Relaxed structures from a DFT study of these cases:
- Ti in place of one Sc atom in the top plane of the Sc-terminated ScSi(010) surface; axes c < a < b
- Ti in place of one Sc atom 2.6 Å below the Sc-terminated ScSi(010) surface; axes c < a < b
- Ti in place of one Sc atom 4.8 Å below the Sc-terminated ScSi(010) surface; axes c < a < b

They can include metastable forms, forms that only their symmetry keeps from distorting, and reference structures, such as a clean host or a free molecule. Many lattices were held, and may come from another functional. Learned potentials proposed many of the starting structures, and made any amorphous part.

A slab (23 Sc, 24 Si and 1 Ti atoms), relaxed in rev-vdW-DF2 with the first 16 atoms held:
48
Lattice="7.9506 0 0 -3.9753 7.3165 0 0 0 26.1" pbc="T T F"
Sc 1.988 2.744 5.5
Sc 5.963 2.744 5.5
Sc -1.988 6.402 5.5
Sc 1.988 6.402 5.5
Si 0 0.915 6.062
Si 3.975 0.915 6.062
Si 0 4.573 6.062
Si 3.975 4.573 6.062
Si 0 2.744 7.682
Si 3.975 2.744 7.682
Si 0 6.402 7.682
Si 3.975 6.402 7.682
Sc 1.988 0.915 8.244
Sc 5.963 0.915 8.244
Sc -1.988 4.573 8.244
Sc 1.988 4.573 8.244
Sc -0.003 2.744 10.428
Sc 3.973 2.744 10.428
Sc -0.003 6.402 10.428
Sc 3.972 6.402 10.428
Si 1.985 0.915 10.995
Si 5.96 0.915 10.996
Si -1.991 4.574 10.999
Si 1.985 4.572 10.999
Si 1.984 2.744 12.606
Si 5.959 2.746 12.61
Si -1.991 6.402 12.606
Si 1.984 6.4 12.61
Sc -0.005 0.915 13.166
Sc 3.973 0.915 13.167
Sc -0.004 4.573 13.183
Sc 3.971 4.573 13.183
Sc 1.982 2.747 15.37
Sc 5.957 2.746 15.381
Sc -1.994 6.401 15.37
Sc 1.982 6.401 15.381
Si -0.005 0.915 15.9
Si 3.968 0.915 15.901
Si -0.006 4.574 15.953
Si 3.969 4.574 15.953
Si 0.033 2.716 17.626
Si 3.928 2.716 17.627
Si -0.047 6.431 17.627
Si 4.008 6.431 17.627
Ti 1.981 0.915 17.759
Sc 5.957 0.915 17.99
Sc -1.994 4.553 18.009
Sc 1.981 4.594 18.009

A slab (23 Sc, 24 Si and 1 Ti atoms), relaxed in rev-vdW-DF2 with the first 16 atoms held:
48
Lattice="7.9506 0 0 -3.9753 7.3165 0 0 0 26.1" pbc="T T F"
Sc 1.988 2.744 5.5
Sc 5.963 2.744 5.5
Sc -1.988 6.402 5.5
Sc 1.988 6.402 5.5
Si 0 0.915 6.062
Si 3.975 0.915 6.062
Si 0 4.573 6.062
Si 3.975 4.573 6.062
Si 0 2.744 7.682
Si 3.975 2.744 7.682
Si 0 6.402 7.682
Si 3.975 6.402 7.682
Sc 1.988 0.915 8.244
Sc 5.963 0.915 8.244
Sc -1.988 4.573 8.244
Sc 1.988 4.573 8.244
Sc -0.001 2.743 10.434
Sc 3.973 2.743 10.434
Sc -0.002 6.401 10.418
Sc 3.974 6.401 10.418
Si 1.986 0.926 11.015
Si 5.961 0.916 10.982
Si -1.989 4.57 10.982
Si 1.986 4.56 11.014
Si 5.962 2.743 12.595
Si -1.989 6.391 12.583
Si 1.986 6.41 12.583
Si 1.986 2.743 12.693
Sc 0.009 0.914 13.162
Sc 3.964 0.914 13.163
Sc 0.009 4.572 13.162
Sc 3.964 4.572 13.163
Sc 5.962 2.743 15.347
Sc -1.988 6.359 15.331
Sc 1.987 6.444 15.331
Ti 1.987 2.743 15.418
Si 0.041 0.941 15.871
Si 3.934 0.941 15.872
Si 0.041 4.545 15.871
Si 3.933 4.545 15.872
Si 0 6.401 17.539
Si 3.975 6.401 17.539
Si 0.014 2.743 17.56
Si 3.961 2.743 17.561
Sc 1.987 0.911 17.95
Sc 5.963 0.917 17.94
Sc -1.988 4.569 17.94
Sc 1.987 4.575 17.95

A slab (23 Sc, 24 Si and 1 Ti atoms), relaxed in rev-vdW-DF2 with the first 16 atoms held:
48
Lattice="7.9506 0 0 -3.9753 7.3165 0 0 0 26.1" pbc="T T F"
Sc 1.988 2.744 5.5
Sc 5.963 2.744 5.5
Sc -1.988 6.402 5.5
Sc 1.988 6.402 5.5
Si 0 0.915 6.062
Si 3.975 0.915 6.062
Si 0 4.573 6.062
Si 3.975 4.573 6.062
Si 0 2.744 7.682
Si 3.975 2.744 7.682
Si 0 6.402 7.682
Si 3.975 6.402 7.682
Sc 1.988 0.915 8.244
Sc 5.963 0.915 8.244
Sc -1.988 4.573 8.244
Sc 1.988 4.573 8.244
Sc -0.002 2.741 10.43
Sc 3.973 2.751 10.437
Sc -0.003 6.406 10.43
Sc 3.973 6.396 10.437
Si 1.985 0.916 11.004
Si 5.961 0.915 11.004
Si -1.972 4.573 10.998
Si 1.967 4.574 10.997
Si 1.939 2.769 12.615
Si 6.005 2.769 12.615
Si -1.946 6.379 12.615
Si 1.939 6.378 12.615
Ti -0.004 4.574 13.105
Sc -0.003 0.873 13.171
Sc 3.972 0.958 13.171
Sc 3.972 4.574 13.158
Sc 1.974 2.747 15.34
Sc 5.968 2.747 15.34
Sc -1.983 6.404 15.34
Sc 1.974 6.404 15.34
Si -0.005 4.576 15.78
Si -0.004 0.904 15.91
Si 3.97 0.931 15.91
Si 3.971 4.575 15.899
Si -0.005 2.761 17.534
Si -0.005 6.391 17.534
Si 3.971 2.749 17.585
Si 3.971 6.403 17.585
Sc -1.977 4.576 17.942
Sc 1.968 4.576 17.942
Sc 1.983 0.918 17.978
Sc 5.958 0.917 17.978
